Relaxed structures: Fm-3m KF(100) on Fd-3m Ca2Ta2O7(100)

4 cells of KF(100) on 1 of Ca2Ta2O7(100), with [01-1] along [011]; the film is strained by −1.3% and −1.3% in the plane and +0.7% along its normal. The learned potential PET-MAD placed the film on the substrate, for up to three pairs of terminations. DFT then relaxed up to 6 Å on each side of the interface, with the rest of the substrate held and the rest of the film rigid, and the same atoms of each slab alone.

The interface (14 Ca, 28 F, 28 K, 49 O and 14 Ta atoms), relaxed in r2SCAN+rVV10:
133
Lattice="7.3624 0 0 0 7.3624 0 0 0 51.2" pbc="T T F"
O 6.198 1.762 6.833
Ca 4.042 1.666 8.154
Ta 7.317 1.799 8.245
O 0.443 3.461 8.719
O 1.456 0.627 8.779
O 6.111 5.891 9.332
O 3.702 3.273 9.386
O 5.98 1.492 9.504
O 3.764 0.005 9.877
Ca 5.628 3.789 10.419
Ta 5.646 7.126 10.518
Ta 1.981 0.118 10.607
Ca 1.924 3.752 10.573
O 0.133 7.338 11.254
O 2.256 1.55 11.733
O 2.337 5.907 11.662
O 0.037 3.694 11.859
O 5.164 5.869 11.905
O 5.15 1.343 11.958
O 3.668 3.697 12.476
Ca 7.352 1.842 13.117
Ta 3.79 1.857 13.117
Ta 3.693 5.524 13.17
Ca 7.355 5.497 13.169
O 3.681 0 13.848
O 0 0 14.443
O 2.261 2.261 14.443
O 5.101 2.261 14.443
O 2.261 5.101 14.443
O 5.101 5.101 14.443
O 0 3.681 15.038
Ca 1.841 0 15.745
Ca 5.522 0 15.745
Ta 1.841 3.681 15.745
Ta 5.522 3.681 15.745
O 3.681 3.681 16.451
O 3.681 0 17.046
O 1.42 2.261 17.046
O 5.943 2.261 17.046
O 1.42 5.101 17.046
O 5.943 5.101 17.046
O 0 0 17.641
Ta 0 1.841 18.348
Ca 3.681 1.841 18.348
Ta 0 5.522 18.348
Ca 3.681 5.522 18.348
O 0 3.681 19.054
O 1.42 1.42 19.649
O 5.943 1.42 19.649
O 3.681 3.681 19.649
O 1.42 5.943 19.649
O 5.943 5.943 19.649
O 3.681 0 20.244
Ca 1.839 3.739 20.942
Ca 5.525 3.736 20.927
Ta 5.524 7.337 20.927
Ta 1.839 7.263 20.974
O 7.353 0.025 21.607
O 7.354 3.721 22.172
O 2.287 5.966 22.242
O 5.127 5.954 22.232
O 2.152 1.49 22.313
O 5.171 1.435 22.358
O 3.714 3.666 22.823
Ca 7.332 1.786 23.335
Ta 3.618 1.802 23.403
Ca 7.292 5.449 23.681
Ta 3.894 5.469 23.704
O 3.676 0.03 24.198
O 0.246 0.085 24.731
O 5.213 5.083 24.835
O 2.343 5.111 24.926
O 0.174 3.397 25.104
O 3.255 2.397 25.21
Ta 1.791 3.532 25.924
Ca 1.968 7.234 25.93
K 6.139 1.716 26.721
F 1.383 1.793 26.905
O 1.766 4.246 27.577
F 1.887 7.019 28.193
K 6.998 5.55 28.262
F 5.226 0.079 28.412
F 5.329 3.485 28.448
K 3.784 5.437 28.546
K 3.374 1.818 28.599
F 7.159 5.479 30.949
K 5.388 0.024 31.05
K 1.634 7.295 30.975
F 3.447 1.816 31.099
K 5.412 3.564 31.055
K 1.613 3.658 31.084
F 3.524 5.45 31.084
F 7.26 1.788 31.189
K 3.505 1.793 33.718
K 7.186 1.793 33.718
F 1.665 3.633 33.718
F 5.346 3.633 33.718
K 3.505 5.474 33.718
K 7.186 5.474 33.718
F 1.665 7.315 33.718
F 5.346 7.315 33.718
F 3.505 1.793 36.375
F 7.186 1.793 36.375
K 1.665 3.633 36.375
K 5.346 3.633 36.375
F 3.505 5.474 36.375
F 7.186 5.474 36.375
K 1.665 7.315 36.375
K 5.346 7.315 36.375
K 3.505 1.793 39.032
K 7.186 1.793 39.032
F 1.665 3.633 39.032
F 5.346 3.633 39.032
K 3.505 5.474 39.032
K 7.186 5.474 39.032
F 1.665 7.315 39.032
F 5.346 7.315 39.032
F 3.51 1.799 41.701
F 7.191 1.799 41.701
K 1.673 3.641 41.69
K 5.355 3.641 41.69
F 3.51 5.48 41.701
F 7.191 5.48 41.701
K 1.673 7.322 41.69
K 5.355 7.322 41.69
F 1.665 3.632 44.328
F 5.346 3.632 44.328
F 1.665 7.314 44.328
F 5.346 7.314 44.328
K 3.506 1.792 44.351
K 7.187 1.792 44.351
K 3.506 5.474 44.351
K 7.187 5.474 44.351

The strained slab of Fm-3m KF(100) alone (28 F and 28 K atoms), relaxed in r2SCAN+rVV10:
56
Lattice="7.3624 0 0 0 7.3624 0 0 0 30.24" pbc="T T F"
K 3.503 1.793 7.144
K 7.184 1.793 7.144
K 3.503 5.474 7.144
K 7.184 5.474 7.144
F 1.662 3.633 7.161
F 5.343 3.633 7.161
F 1.662 7.314 7.161
F 5.343 7.314 7.161
F 3.502 1.793 9.8
F 7.183 1.793 9.8
K 1.662 3.633 9.806
K 5.343 3.633 9.806
F 3.502 5.474 9.8
F 7.183 5.474 9.8
K 1.662 7.315 9.806
K 5.343 7.315 9.806
K 3.503 1.792 12.462
K 7.184 1.792 12.462
F 1.662 3.633 12.462
F 5.343 3.633 12.462
K 3.503 5.474 12.462
K 7.184 5.474 12.462
F 1.662 7.314 12.462
F 5.343 7.314 12.462
F 3.503 1.792 15.12
F 7.184 1.792 15.12
K 1.662 3.633 15.12
K 5.343 3.633 15.12
F 3.503 5.474 15.12
F 7.184 5.474 15.12
K 1.662 7.314 15.12
K 5.343 7.314 15.12
K 3.503 1.792 17.777
K 7.184 1.792 17.777
F 1.662 3.633 17.777
F 5.343 3.633 17.777
K 3.503 5.474 17.777
K 7.184 5.474 17.777
F 1.662 7.314 17.777
F 5.343 7.314 17.777
F 3.507 1.798 20.445
F 7.189 1.798 20.445
K 1.671 3.64 20.435
K 5.352 3.64 20.435
F 3.507 5.48 20.445
F 7.189 5.48 20.445
K 1.671 7.322 20.435
K 5.352 7.322 20.435
K 3.503 1.792 23.096
K 7.184 1.792 23.096
F 1.662 3.632 23.073
F 5.343 3.632 23.073
K 3.503 5.473 23.096
K 7.184 5.473 23.096
F 1.662 7.313 23.073
F 5.343 7.313 23.073
